Relaxed structures from a DFT study of F on Te's site in free-standing monolayer 2H-MoTe2

They can include metastable forms and reference structures, such as a clean host or a free molecule. Learned potentials proposed many of the starting structures, and made any amorphous part.

A slab (FMo36Te71, charge +1), relaxed in r2SCAN+rVV10:
108
Lattice="21.2375 0 0 -10.6187 18.3922 0 0 0 20" pbc="T T F"
Te 0 2.044 8.074
Te 3.531 2.072 8.263
Te 7.075 2.054 8.316
Te 10.619 2.051 8.33
Te 14.163 2.053 8.316
Te 17.707 2.072 8.264
Te -1.789 5.088 8.262
Te 1.791 5.088 8.263
Te 5.317 5.114 8.312
Te 8.851 5.113 8.329
Te 12.387 5.113 8.33
Te 15.921 5.113 8.312
Te -3.545 8.166 8.314
Te 0.001 8.165 8.297
Te 3.546 8.167 8.315
Te 7.084 8.174 8.33
Te 10.619 8.174 8.335
Te 14.154 8.174 8.328
Te -5.315 11.237 8.328
Te -1.772 11.235 8.318
Te 1.774 11.235 8.32
Te 5.316 11.237 8.329
Te 8.851 11.236 8.329
Te 12.386 11.236 8.329
Te -7.089 14.304 8.314
Te -3.545 14.306 8.319
Te 0.001 14.307 8.322
Te 3.547 14.306 8.321
Te 7.09 14.304 8.317
Te 10.619 14.296 8.312
Te -8.877 17.364 8.263
Te -5.318 17.376 8.298
Te -1.772 17.377 8.32
Te 1.774 17.377 8.321
Te 5.318 17.376 8.3
Te 8.877 17.364 8.264
Mo 0 0.108 9.994
Mo -1.675 3.012 9.994
Mo 1.676 3.012 9.994
Mo 3.488 0.031 10.052
Mo 7.06 0.011 10.105
Mo 10.619 0.004 10.118
Mo 14.178 0.012 10.106
Mo 17.751 0.03 10.054
Mo 5.278 3.068 10.1
Mo 8.839 3.07 10.122
Mo 12.4 3.07 10.122
Mo 15.959 3.068 10.1
Mo -3.525 6.104 10.099
Mo 0 6.072 10.052
Mo 3.527 6.104 10.099
Mo 7.076 6.128 10.123
Mo 10.619 6.13 10.13
Mo 14.163 6.129 10.122
Mo -1.769 9.175 10.103
Mo 1.77 9.175 10.104
Mo 5.308 9.185 10.121
Mo 8.849 9.197 10.13
Mo 12.39 9.196 10.129
Mo 15.93 9.185 10.12
Mo -3.542 12.26 10.115
Mo 0 12.255 10.112
Mo 3.543 12.26 10.117
Mo 7.089 12.268 10.122
Mo 10.619 12.265 10.123
Mo 14.149 12.269 10.12
Mo -5.329 15.338 10.104
Mo -1.776 15.332 10.113
Mo 1.777 15.331 10.114
Mo 5.329 15.339 10.106
Mo -8.865 15.352 10.099
Mo 8.866 15.353 10.101
F 0 2.046 11.114
Te 3.435 2.057 11.847
Te 17.803 2.058 11.847
Te -1.728 5.013 11.846
Te 1.729 5.013 11.846
Te -8.912 17.454 11.846
Te 8.913 17.455 11.848
Te 7.048 2.047 11.904
Te 10.619 2.046 11.913
Te 14.19 2.048 11.905
Te 5.292 5.099 11.907
Te 8.844 5.107 11.923
Te 12.395 5.107 11.922
Te 15.946 5.1 11.906
Te -3.526 8.147 11.902
Te 0 8.113 11.875
Te 3.527 8.147 11.903
Te 7.075 8.171 11.922
Te 10.62 8.175 11.926
Te 14.164 8.171 11.922
Te -5.31 11.239 11.91
Te -1.769 11.223 11.902
Te 1.769 11.223 11.903
Te 5.311 11.239 11.913
Te 8.85 11.245 11.923
Te 12.389 11.245 11.922
Te -7.097 14.33 11.903
Te -3.554 14.315 11.902
Te 0 14.306 11.904
Te 3.554 14.315 11.905
Te 7.098 14.33 11.905
Te 10.62 14.325 11.907
Te -5.363 17.402 11.876
Te -1.785 17.378 11.904
Te 1.785 17.379 11.905
Te 5.364 17.402 11.878

A slab (FMo36Te71, charge +1), relaxed in HSE06:
108
Lattice="21.0747 0 0 -10.5374 18.2512 0 0 0 20" pbc="T T F"
Te 0 2.028 8.085
Te 7.022 2.036 8.317
Te 10.537 2.034 8.331
Te 14.052 2.036 8.316
Te 3.505 2.054 8.267
Te 17.57 2.054 8.267
Te -1.776 5.048 8.268
Te 1.776 5.048 8.268
Te 5.278 5.074 8.312
Te 8.784 5.074 8.331
Te 12.291 5.074 8.331
Te 15.797 5.074 8.312
Te -3.519 8.104 8.318
Te 0 8.101 8.303
Te 3.519 8.104 8.317
Te 7.03 8.112 8.331
Te 10.537 8.112 8.338
Te 14.045 8.112 8.332
Te -5.274 11.15 8.332
Te -1.759 11.148 8.323
Te 1.759 11.148 8.322
Te 5.274 11.15 8.331
Te 8.784 11.149 8.331
Te 12.292 11.149 8.332
Te -7.034 14.193 8.317
Te -3.518 14.194 8.322
Te 0 14.194 8.325
Te 3.518 14.194 8.321
Te 7.034 14.193 8.316
Te 10.538 14.185 8.312
Te -8.808 17.231 8.267
Te -5.276 17.241 8.302
Te -1.758 17.241 8.322
Te 1.758 17.241 8.322
Te 5.276 17.241 8.301
Te 8.809 17.231 8.267
Mo 0 0.102 9.994
Mo -1.669 2.99 9.994
Mo 1.669 2.989 9.994
Mo 3.463 0.029 10.052
Mo 7.008 0.01 10.099
Mo 10.537 0.003 10.111
Mo 14.067 0.01 10.099
Mo 17.612 0.028 10.051
Mo 5.24 3.045 10.093
Mo 8.771 3.046 10.115
Mo 12.303 3.046 10.115
Mo 15.834 3.044 10.093
Mo 0 6.025 10.053
Mo 3.501 6.056 10.093
Mo 7.022 6.081 10.117
Mo 10.537 6.083 10.125
Mo 14.053 6.081 10.117
Mo 17.574 6.056 10.093
Mo -1.756 9.104 10.1
Mo 1.757 9.104 10.1
Mo 5.267 9.114 10.116
Mo 8.781 9.126 10.125
Mo 12.294 9.125 10.125
Mo 15.807 9.114 10.116
Mo -3.515 12.165 10.112
Mo 0 12.159 10.109
Mo 3.516 12.165 10.111
Mo 7.034 12.173 10.115
Mo 10.537 12.172 10.117
Mo 14.041 12.174 10.116
Mo -5.286 15.219 10.1
Mo -1.763 15.212 10.108
Mo 1.763 15.212 10.108
Mo 5.286 15.219 10.099
Mo 8.799 15.233 10.092
Mo 12.276 15.233 10.093
F 0 2.024 11.107
Te 3.418 2.04 11.838
Te 17.657 2.039 11.837
Te -1.72 4.979 11.838
Te 1.72 4.979 11.837
Te -8.84 17.314 11.837
Te 8.84 17.314 11.836
Te 6.996 2.031 11.89
Te 10.537 2.029 11.899
Te 14.079 2.03 11.89
Te 5.254 5.06 11.893
Te 8.776 5.067 11.91
Te 12.299 5.067 11.91
Te 15.821 5.059 11.893
Te -3.501 8.083 11.891
Te 0 8.053 11.866
Te 3.501 8.083 11.891
Te 7.02 8.107 11.909
Te 10.537 8.111 11.915
Te 14.054 8.107 11.91
Te -1.755 11.137 11.892
Te 1.756 11.137 11.892
Te -5.271 11.152 11.9
Te 5.271 11.152 11.9
Te 8.782 11.16 11.91
Te 12.292 11.159 11.91
Te -7.043 14.22 11.891
Te -3.526 14.204 11.892
Te 0 14.194 11.892
Te 3.526 14.203 11.891
Te 7.043 14.219 11.889
Te 10.537 14.214 11.893
Te -1.77 17.244 11.892
Te 1.77 17.244 11.891
Te -5.318 17.266 11.865
Te 5.318 17.265 11.865

A slab (FMo36Te71, charge +1), relaxed in HSE06:
108
Lattice="21.0747 0 0 -10.5374 18.2512 0 0 0 20" pbc="T T F"
Te 0.001 2.027 8.089
Te 7.024 2.036 8.314
Te 10.54 2.033 8.333
Te 14.055 2.036 8.316
Te 3.505 2.054 8.265
Te 17.573 2.054 8.267
Te -1.773 5.047 8.267
Te 1.776 5.047 8.265
Te 5.279 5.074 8.314
Te 8.786 5.073 8.329
Te 12.293 5.073 8.33
Te 15.799 5.074 8.316
Te -3.517 8.103 8.316
Te 0.002 8.101 8.306
Te 3.52 8.104 8.315
Te 7.032 8.111 8.329
Te 10.54 8.11 8.339
Te 14.047 8.111 8.33
Te -5.272 11.149 8.333
Te -1.757 11.148 8.32
Te 1.761 11.148 8.32
Te 5.276 11.149 8.333
Te 8.785 11.148 8.329
Te 12.293 11.148 8.329
Te -7.033 14.192 8.314
Te -3.516 14.194 8.32
Te 0.002 14.194 8.327
Te 3.52 14.194 8.32
Te 7.036 14.192 8.315
Te 10.538 14.184 8.314
Te -8.808 17.231 8.265
Te -5.276 17.241 8.303
Te -1.757 17.241 8.32
Te 1.761 17.241 8.32
Te 5.279 17.241 8.306
Te 8.81 17.231 8.266
Mo 0.001 0.098 9.994
Mo -1.669 2.992 9.996
Mo 1.672 2.992 9.994
Mo 3.46 0.03 10.05
Mo 7.011 0.011 10.098
Mo 10.539 0 10.111
Mo 14.066 0.011 10.1
Mo 17.619 0.03 10.053
Mo 5.241 3.041 10.091
Mo 8.77 3.046 10.115
Mo 12.308 3.047 10.116
Mo 15.837 3.04 10.094
Mo 0.002 6.019 10.053
Mo -3.495 6.058 10.094
Mo 3.499 6.058 10.092
Mo 7.026 6.082 10.116
Mo 10.539 6.079 10.124
Mo 14.053 6.082 10.118
Mo -1.758 9.106 10.1
Mo 1.762 9.106 10.1
Mo 5.27 9.11 10.115
Mo 8.78 9.126 10.124
Mo 12.298 9.126 10.124
Mo 15.809 9.11 10.116
Mo -3.511 12.166 10.111
Mo 0.002 12.156 10.108
Mo 3.514 12.167 10.111
Mo 7.039 12.175 10.115
Mo 10.539 12.167 10.116
Mo 14.04 12.175 10.115
Mo -8.794 15.234 10.091
Mo -5.285 15.216 10.098
Mo -1.764 15.214 10.107
Mo 1.767 15.214 10.108
Mo 5.289 15.214 10.1
Mo 8.797 15.234 10.092
F 0.001 2.027 11.104
Te 3.418 2.04 11.837
Te 17.66 2.04 11.84
Te -1.717 4.979 11.84
Te 1.722 4.979 11.839
Te -8.838 17.313 11.837
Te 8.842 17.312 11.839
Te 6.996 2.03 11.89
Te 10.539 2.029 11.897
Te 14.081 2.03 11.893
Te 5.254 5.06 11.889
Te 8.777 5.066 11.91
Te 12.301 5.067 11.911
Te 15.824 5.059 11.891
Te -3.499 8.084 11.893
Te 0.002 8.053 11.862
Te 3.503 8.083 11.891
Te 7.022 8.107 11.91
Te 10.539 8.111 11.911
Te 14.056 8.107 11.911
Te -1.754 11.137 11.893
Te 1.757 11.137 11.893
Te -5.269 11.152 11.897
Te 5.272 11.151 11.896
Te 8.784 11.158 11.91
Te 12.295 11.159 11.91
Te -7.041 14.219 11.89
Te -3.525 14.204 11.892
Te 0.002 14.195 11.889
Te 3.527 14.203 11.893
Te 7.045 14.218 11.892
Te 10.539 14.213 11.889
Te -1.769 17.244 11.892
Te 1.772 17.243 11.893
Te -5.317 17.265 11.861
Te 5.321 17.265 11.862

A slab (FMo36Te71, net moment 1 μB), relaxed in HSE06:
108
Lattice="21.0747 0 0 -10.5374 18.2512 0 0 0 20" pbc="T T F"
Te 17.487 2.004 8.13
Te -0.046 2.054 8.132
Te -1.772 5.149 8.129
Te 3.506 2.043 8.235
Te 14.017 2.02 8.238
Te -3.522 8.146 8.239
Te -8.796 17.235 8.236
Te 8.835 17.247 8.248
Te 7.021 2.031 8.27
Te 10.527 2.027 8.279
Te 1.775 5.019 8.251
Te 5.272 5.07 8.281
Te 8.776 5.072 8.281
Te 12.281 5.072 8.266
Te 15.797 5.075 8.252
Te 0.012 8.11 8.268
Te 3.518 8.097 8.284
Te 7.025 8.111 8.294
Te 10.532 8.115 8.291
Te 14.041 8.122 8.265
Te -5.273 11.164 8.278
Te -1.751 11.161 8.267
Te 1.765 11.15 8.282
Te 5.276 11.15 8.303
Te 8.782 11.154 8.291
Te 12.289 11.157 8.283
Te -7.029 14.197 8.268
Te -3.511 14.197 8.271
Te 0.005 14.193 8.283
Te 3.52 14.19 8.28
Te 7.041 14.199 8.285
Te 10.539 14.193 8.282
Te -5.266 17.236 8.26
Te -1.756 17.236 8.27
Te 1.753 17.23 8.268
Te 5.277 17.229 8.269
Mo 19.218 3.101 9.832
Mo 3.489 0.016 10.019
Mo 14.046 0.011 10.043
Mo 17.611 0.027 10.009
Mo 0.049 0.084 9.996
Mo 1.707 2.955 9.996
Mo 15.804 3.005 10.001
Mo 0.001 6.031 10.009
Mo -3.482 6.105 10
Mo 14.04 6.091 10.042
Mo -1.766 9.125 10.042
Mo 7.021 0.004 10.054
Mo 5.251 3.033 10.055
Mo 8.769 3.045 10.065
Mo 12.297 3.044 10.052
Mo 3.498 6.053 10.063
Mo 7.025 6.079 10.076
Mo 10.535 6.078 10.069
Mo 1.764 9.115 10.063
Mo 5.266 9.109 10.081
Mo 8.778 9.129 10.082
Mo 12.298 9.13 10.069
Mo 15.805 9.123 10.052
Mo -7.032 12.179 10.065
Mo -3.507 12.171 10.06
Mo 0.002 12.159 10.065
Mo 3.512 12.17 10.076
Mo 7.04 12.176 10.081
Mo 10.539 12.17 10.076
Mo -8.779 15.227 10.055
Mo -5.276 15.211 10.054
Mo -1.76 15.213 10.061
Mo 1.766 15.211 10.065
Mo 5.28 15.207 10.063
Mo 8.801 15.241 10.063
Mo -0.001 18.245 10.06
F 0.296 1.856 11.188
Te 3.462 2.019 11.822
Te 7.009 2.024 11.846
Te 10.54 2.028 11.841
Te 14.072 2.034 11.829
Te 17.637 2.056 11.767
Te -1.744 4.993 11.766
Te 1.708 4.972 11.802
Te 12.306 5.067 11.845
Te 15.835 5.054 11.777
Te -3.506 8.091 11.827
Te -0.009 8.063 11.81
Te 14.059 8.103 11.846
Te -1.756 11.14 11.845
Te -5.267 11.152 11.841
Te -7.029 14.211 11.848
Te -3.517 14.199 11.845
Te 0.001 14.195 11.845
Te -1.762 17.24 11.847
Te 1.768 17.245 11.844
Te -8.798 17.285 11.819
Te -5.295 17.253 11.824
Te 5.307 17.27 11.809
Te 8.843 17.329 11.804
Te 5.256 5.054 11.852
Te 8.782 5.064 11.861
Te 3.498 8.081 11.857
Te 7.023 8.104 11.868
Te 10.544 8.108 11.857
Te 1.753 11.141 11.856
Te 5.271 11.153 11.859
Te 8.787 11.159 11.871
Te 12.299 11.157 11.859
Te 3.522 14.205 11.858
Te 7.045 14.224 11.855
Te 10.545 14.216 11.851

A slab (FMo36Te71, net moment 1 μB), relaxed in HSE06:
108
Lattice="21.0747 0 0 -10.5374 18.2512 0 0 0 20" pbc="T T F"
Te -0.001 2.074 8.095
Te 3.556 2.029 8.228
Te 17.517 2.027 8.225
Te 7.039 2.029 8.309
Te 10.538 2.027 8.32
Te 14.036 2.028 8.309
Te -1.765 5.062 8.283
Te 1.767 5.061 8.282
Te 5.282 5.069 8.304
Te 8.788 5.071 8.322
Te 12.288 5.071 8.322
Te 15.794 5.069 8.304
Te -3.515 8.109 8.313
Te 0.001 8.131 8.277
Te 3.516 8.108 8.314
Te 7.028 8.112 8.33
Te 10.538 8.114 8.332
Te 14.047 8.112 8.329
Te -5.275 11.155 8.326
Te -1.76 11.155 8.319
Te 1.76 11.155 8.319
Te 5.276 11.155 8.327
Te 8.785 11.154 8.328
Te 12.291 11.154 8.328
Te -7.036 14.2 8.315
Te -3.514 14.193 8.315
Te 0 14.194 8.318
Te 3.514 14.192 8.316
Te 7.036 14.2 8.315
Te 10.538 14.197 8.312
Te -5.265 17.231 8.297
Te -1.753 17.235 8.314
Te 1.754 17.235 8.314
Te 5.265 17.23 8.297
Te -8.81 17.251 8.273
Te 8.81 17.251 8.274
Mo 3.487 0.021 10.05
Mo 17.587 0.02 10.05
Mo 0.001 0.123 9.997
Mo 1.786 2.948 9.981
Mo 19.284 2.945 9.978
Mo 7.02 0.001 10.092
Mo 14.054 0.001 10.093
Mo 5.257 3.027 10.082
Mo 8.782 3.043 10.107
Mo 12.293 3.043 10.107
Mo 15.819 3.026 10.082
Mo 0.003 6.109 10.053
Mo 3.523 6.065 10.084
Mo 7.028 6.074 10.108
Mo 10.538 6.083 10.116
Mo 14.048 6.073 10.107
Mo 17.553 6.067 10.083
Mo -5.265 9.123 10.109
Mo -1.747 9.115 10.095
Mo 1.747 9.116 10.095
Mo 5.266 9.123 10.11
Mo 8.783 9.129 10.118
Mo 12.293 9.129 10.118
Mo -3.516 12.17 10.107
Mo 0 12.167 10.104
Mo 3.517 12.17 10.107
Mo 7.035 12.178 10.111
Mo 10.538 12.179 10.113
Mo 14.04 12.179 10.111
Mo -8.797 15.243 10.09
Mo -5.277 15.213 10.095
Mo -1.759 15.21 10.103
Mo 1.76 15.21 10.103
Mo 5.277 15.213 10.095
Mo 8.798 15.243 10.091
Mo 0 18.249 10.104
F 0.005 2.051 11.072
Te -1.729 4.976 11.8
Te 1.73 4.978 11.803
Te -8.834 17.33 11.832
Te 8.835 17.33 11.832
Te 3.469 2.018 11.862
Te 7.01 2.026 11.88
Te 10.538 2.024 11.894
Te 14.065 2.026 11.879
Te 17.605 2.016 11.863
Te 5.257 5.051 11.88
Te 8.779 5.065 11.901
Te 12.297 5.065 11.901
Te 15.819 5.051 11.879
Te -3.499 8.086 11.88
Te 0 8.086 11.886
Te 3.499 8.085 11.88
Te 7.019 8.105 11.897
Te 10.538 8.112 11.905
Te 14.057 8.105 11.896
Te -1.756 11.143 11.886
Te 1.757 11.143 11.887
Te -5.271 11.155 11.894
Te 5.272 11.155 11.894
Te 8.783 11.163 11.903
Te 12.292 11.163 11.902
Te -7.042 14.225 11.884
Te -3.521 14.202 11.889
Te 0 14.196 11.889
Te 3.521 14.202 11.889
Te 7.043 14.225 11.884
Te 10.538 14.224 11.888
Te -1.765 17.24 11.887
Te 1.765 17.239 11.887
Te -5.302 17.256 11.861
Te 5.302 17.255 11.861

A slab (FMo36Te71, charge +1), relaxed in rev-vdW-DF2:
108
Lattice="21.2289 0 0 -10.6145 18.3848 0 0 0 20" pbc="T T F"
Te 0 2.042 8.058
Te 3.532 2.069 8.247
Te 17.697 2.068 8.248
Te -1.789 5.087 8.246
Te 1.789 5.088 8.246
Te -8.872 17.354 8.247
Te 8.871 17.354 8.247
Te 10.615 2.049 8.314
Te 7.073 2.052 8.299
Te 14.156 2.051 8.3
Te 5.315 5.111 8.295
Te 8.848 5.11 8.314
Te 12.381 5.11 8.314
Te 15.914 5.11 8.294
Te -3.545 8.163 8.297
Te 0 8.164 8.28
Te 3.545 8.163 8.298
Te 7.081 8.17 8.314
Te 10.614 8.17 8.319
Te 14.147 8.17 8.313
Te -5.313 11.231 8.312
Te -1.772 11.23 8.303
Te 1.773 11.23 8.304
Te 5.313 11.231 8.314
Te 8.847 11.23 8.314
Te 12.381 11.229 8.313
Te -7.086 14.296 8.297
Te -3.544 14.299 8.303
Te 0 14.3 8.306
Te 3.544 14.299 8.305
Te 7.086 14.296 8.3
Te 10.614 14.288 8.295
Te -5.313 17.366 8.281
Te -1.772 17.369 8.304
Te 1.772 17.369 8.305
Te 5.313 17.366 8.283
Mo 3.49 0.027 10.05
Mo 0 0.106 9.993
Mo -1.676 3.01 9.993
Mo 1.676 3.01 9.993
Mo 0 6.073 10.049
Mo 7.057 0.01 10.104
Mo 10.614 0.004 10.117
Mo 14.172 0.01 10.105
Mo 17.739 0.027 10.052
Mo 5.278 3.066 10.099
Mo 8.835 3.068 10.121
Mo 12.394 3.068 10.122
Mo 15.95 3.066 10.099
Mo 3.526 6.102 10.098
Mo 7.072 6.125 10.123
Mo 10.614 6.127 10.13
Mo 14.157 6.125 10.122
Mo 17.703 6.102 10.097
Mo -1.769 9.17 10.102
Mo 1.769 9.17 10.103
Mo 5.306 9.181 10.121
Mo 8.846 9.191 10.13
Mo 12.384 9.191 10.129
Mo 15.923 9.18 10.119
Mo 0 12.249 10.112
Mo -3.542 12.254 10.115
Mo 3.542 12.254 10.117
Mo 7.085 12.262 10.122
Mo 10.614 12.259 10.122
Mo 14.143 12.262 10.12
Mo -5.327 15.331 10.103
Mo -1.776 15.324 10.112
Mo 1.776 15.324 10.113
Mo 5.326 15.331 10.105
Mo 8.862 15.343 10.099
Mo 12.368 15.342 10.098
F 0 2.044 11.129
Te 7.046 2.045 11.918
Te 10.614 2.044 11.928
Te 14.183 2.045 11.92
Te 3.436 2.055 11.86
Te 17.793 2.055 11.86
Te -1.729 5.013 11.859
Te 1.73 5.013 11.859
Te 5.29 5.096 11.921
Te 8.84 5.104 11.938
Te 12.39 5.104 11.938
Te 15.939 5.097 11.921
Te -3.525 8.143 11.917
Te 0 8.11 11.89
Te 3.525 8.143 11.918
Te 7.071 8.166 11.937
Te 10.615 8.17 11.942
Te 14.158 8.167 11.937
Te -5.309 11.233 11.926
Te -1.768 11.218 11.917
Te 1.768 11.217 11.917
Te 5.309 11.233 11.928
Te 8.846 11.24 11.938
Te 12.383 11.24 11.937
Te -7.094 14.322 11.918
Te -3.553 14.308 11.917
Te -0.001 14.299 11.919
Te 3.552 14.308 11.919
Te 7.094 14.323 11.919
Te 10.615 14.317 11.921
Te -8.907 17.444 11.859
Te -5.36 17.393 11.891
Te -1.785 17.37 11.918
Te 1.784 17.37 11.919
Te 5.36 17.393 11.893
Te 8.908 17.444 11.861

A slab (FMo36Te71, charge -1), relaxed in HSE06:
108
Lattice="21.0747 0 0 -10.5374 18.2512 0 0 0 20" pbc="T T F"
Te 17.467 2 8.122
Te -1.78 5.17 8.121
Te 14.005 2.02 8.233
Te -0.046 2.054 8.156
Te 15.79 5.079 8.234
Te -3.528 8.155 8.233
Te 3.509 2.035 8.258
Te 7.022 2.027 8.279
Te 10.522 2.026 8.28
Te 1.764 5 8.279
Te 5.265 5.063 8.294
Te 8.768 5.073 8.296
Te 12.274 5.074 8.269
Te 0.01 8.125 8.254
Te 3.51 8.084 8.305
Te 7.017 8.111 8.31
Te 10.525 8.118 8.3
Te 14.036 8.127 8.269
Te -5.275 11.168 8.279
Te -1.752 11.167 8.269
Te 1.766 11.151 8.29
Te 5.273 11.15 8.314
Te 8.778 11.159 8.31
Te 12.284 11.163 8.295
Te -7.025 14.198 8.278
Te -3.509 14.197 8.276
Te 0.005 14.193 8.283
Te 3.519 14.188 8.29
Te 7.047 14.211 8.305
Te 10.541 14.201 8.293
Te -8.788 17.236 8.257
Te -5.26 17.232 8.267
Te -1.756 17.234 8.276
Te 1.748 17.228 8.27
Te 5.263 17.223 8.254
Te 8.845 17.264 8.278
Mo 19.199 3.115 9.777
Mo 3.511 0 10.038
Mo 14.043 0.006 10.037
Mo 17.569 0.023 9.999
Mo 0.085 0.098 10.028
Mo 1.712 2.917 10.029
Mo 15.786 3.014 9.986
Mo -3.498 6.116 9.986
Mo -0.019 6.069 9.999
Mo 14.038 6.091 10.037
Mo -1.765 9.13 10.037
Mo 5.267 3.03 10.069
Mo 8.771 3.039 10.073
Mo 12.288 3.041 10.052
Mo 3.498 6.037 10.08
Mo 7.014 6.077 10.09
Mo 10.531 6.081 10.075
Mo -5.271 9.132 10.052
Mo 1.749 9.119 10.07
Mo 5.26 9.113 10.095
Mo 8.775 9.129 10.094
Mo 12.292 9.132 10.075
Mo -7.027 12.178 10.072
Mo -3.509 12.172 10.062
Mo 0.001 12.165 10.068
Mo 3.51 12.169 10.086
Mo 7.031 12.18 10.094
Mo 10.538 12.179 10.089
Mo -8.772 15.216 10.068
Mo -5.266 15.209 10.062
Mo -1.756 15.21 10.065
Mo 1.76 15.21 10.068
Mo 5.271 15.219 10.069
Mo 8.814 15.245 10.079
Mo -3.512 18.249 10.062
Mo -0.002 18.246 10.062
F 0.44 1.772 11.304
Te 17.653 2.073 11.735
Te -1.75 4.971 11.736
Te 3.487 2.01 11.839
Te 10.544 2.026 11.847
Te 14.075 2.034 11.821
Te 1.671 4.967 11.802
Te 12.308 5.066 11.842
Te 15.836 5.052 11.768
Te -3.505 8.087 11.821
Te -0.022 8.069 11.815
Te 14.061 8.101 11.842
Te -5.264 11.15 11.846
Te -1.758 11.138 11.842
Te -5.28 17.243 11.84
Te 1.769 17.247 11.842
Te -8.779 17.267 11.838
Te 5.296 17.278 11.815
Te 8.828 17.36 11.802
Te 7.019 2.018 11.857
Te 5.251 5.046 11.871
Te 8.78 5.062 11.866
Te 3.484 8.075 11.861
Te 7.017 8.105 11.879
Te 10.542 8.109 11.866
Te 1.748 11.143 11.862
Te 5.265 11.155 11.873
Te 8.783 11.164 11.879
Te 12.299 11.158 11.865
Te -7.019 14.205 11.857
Te -3.511 14.195 11.85
Te 0.002 14.195 11.851
Te 3.518 14.208 11.862
Te 7.043 14.238 11.861
Te 10.549 14.222 11.87
Te -1.755 17.236 11.85

A slab (FMo36Te71, net moment 1 μB), relaxed in rev-vdW-DF2:
108
Lattice="21.2289 0 0 -10.6145 18.3848 0 0 0 20" pbc="T T F"
Te 17.636 2.042 8.148
Te -0.037 2.064 8.097
Te -1.796 5.156 8.147
Te 14.13 2.044 8.244
Te 3.533 2.058 8.226
Te 1.78 5.059 8.237
Te 15.91 5.114 8.249
Te -3.551 8.19 8.244
Te -8.861 17.36 8.226
Te -5.304 17.361 8.247
Te 8.893 17.377 8.236
Te 7.074 2.046 8.262
Te 10.608 2.045 8.274
Te 5.309 5.105 8.268
Te 8.842 5.109 8.279
Te 12.374 5.11 8.27
Te 0.004 8.167 8.251
Te 3.54 8.153 8.273
Te 7.077 8.169 8.283
Te 10.611 8.173 8.286
Te 14.145 8.178 8.27
Te -5.312 11.24 8.274
Te -1.769 11.237 8.262
Te 1.775 11.23 8.269
Te 5.313 11.232 8.285
Te 8.847 11.236 8.283
Te 12.38 11.237 8.279
Te -7.08 14.299 8.262
Te -3.539 14.299 8.265
Te 0.003 14.298 8.27
Te 3.545 14.297 8.269
Te 7.093 14.307 8.273
Te 10.617 14.298 8.268
Te -1.769 17.364 8.265
Te 1.768 17.362 8.262
Te 5.313 17.363 8.251
Mo 19.416 3.09 9.869
Mo 3.516 0.013 10.027
Mo 17.729 0.033 10.017
Mo 0.043 0.102 9.999
Mo 1.7 2.975 9.999
Mo 15.928 3.045 10.031
Mo -3.518 6.133 10.031
Mo -0.01 6.079 10.017
Mo 7.068 0.003 10.068
Mo 14.156 0.01 10.06
Mo 5.292 3.057 10.067
Mo 8.835 3.063 10.083
Mo 12.386 3.066 10.077
Mo 3.522 6.093 10.073
Mo 7.07 6.123 10.089
Mo 10.612 6.125 10.09
Mo 14.147 6.132 10.071
Mo -5.307 9.189 10.077
Mo -1.776 9.184 10.06
Mo 1.769 9.178 10.071
Mo 5.302 9.179 10.089
Mo 8.842 9.194 10.095
Mo 12.385 9.196 10.09
Mo 0.001 12.249 10.075
Mo -7.081 12.266 10.083
Mo -3.536 12.258 10.077
Mo 3.538 12.257 10.083
Mo 7.086 12.267 10.089
Mo 10.616 12.264 10.089
Mo -8.846 15.337 10.067
Mo -5.315 15.326 10.068
Mo -1.772 15.323 10.074
Mo 1.776 15.323 10.076
Mo 5.319 15.328 10.071
Mo 8.868 15.353 10.073
Mo 0 18.382 10.077
F 0.276 1.882 11.229
Te 3.476 2.038 11.846
Te 17.786 2.068 11.807
Te -1.744 5.012 11.807
Te 1.713 5.004 11.832
Te 15.947 5.093 11.842
Te -0.008 8.117 11.849
Te -8.872 17.42 11.845
Te 5.35 17.398 11.848
Te 8.907 17.463 11.832
Te 7.058 2.038 11.885
Te 10.616 2.041 11.886
Te 14.181 2.047 11.872
Te 5.29 5.09 11.889
Te 8.841 5.101 11.899
Te 12.392 5.104 11.892
Te -3.528 8.145 11.872
Te 3.52 8.139 11.885
Te 7.07 8.166 11.902
Te 10.616 8.17 11.9
Te 14.16 8.165 11.892
Te -5.305 11.235 11.886
Te -1.768 11.22 11.88
Te 1.766 11.221 11.886
Te 5.307 11.235 11.891
Te 8.847 11.244 11.903
Te 12.386 11.242 11.899
Te -7.082 14.318 11.885
Te -3.544 14.304 11.881
Te 0.002 14.298 11.881
Te 3.549 14.309 11.886
Te 7.095 14.331 11.885
Te 10.621 14.323 11.889
Te -5.339 17.382 11.862
Te -1.777 17.366 11.882
Te 1.783 17.37 11.88
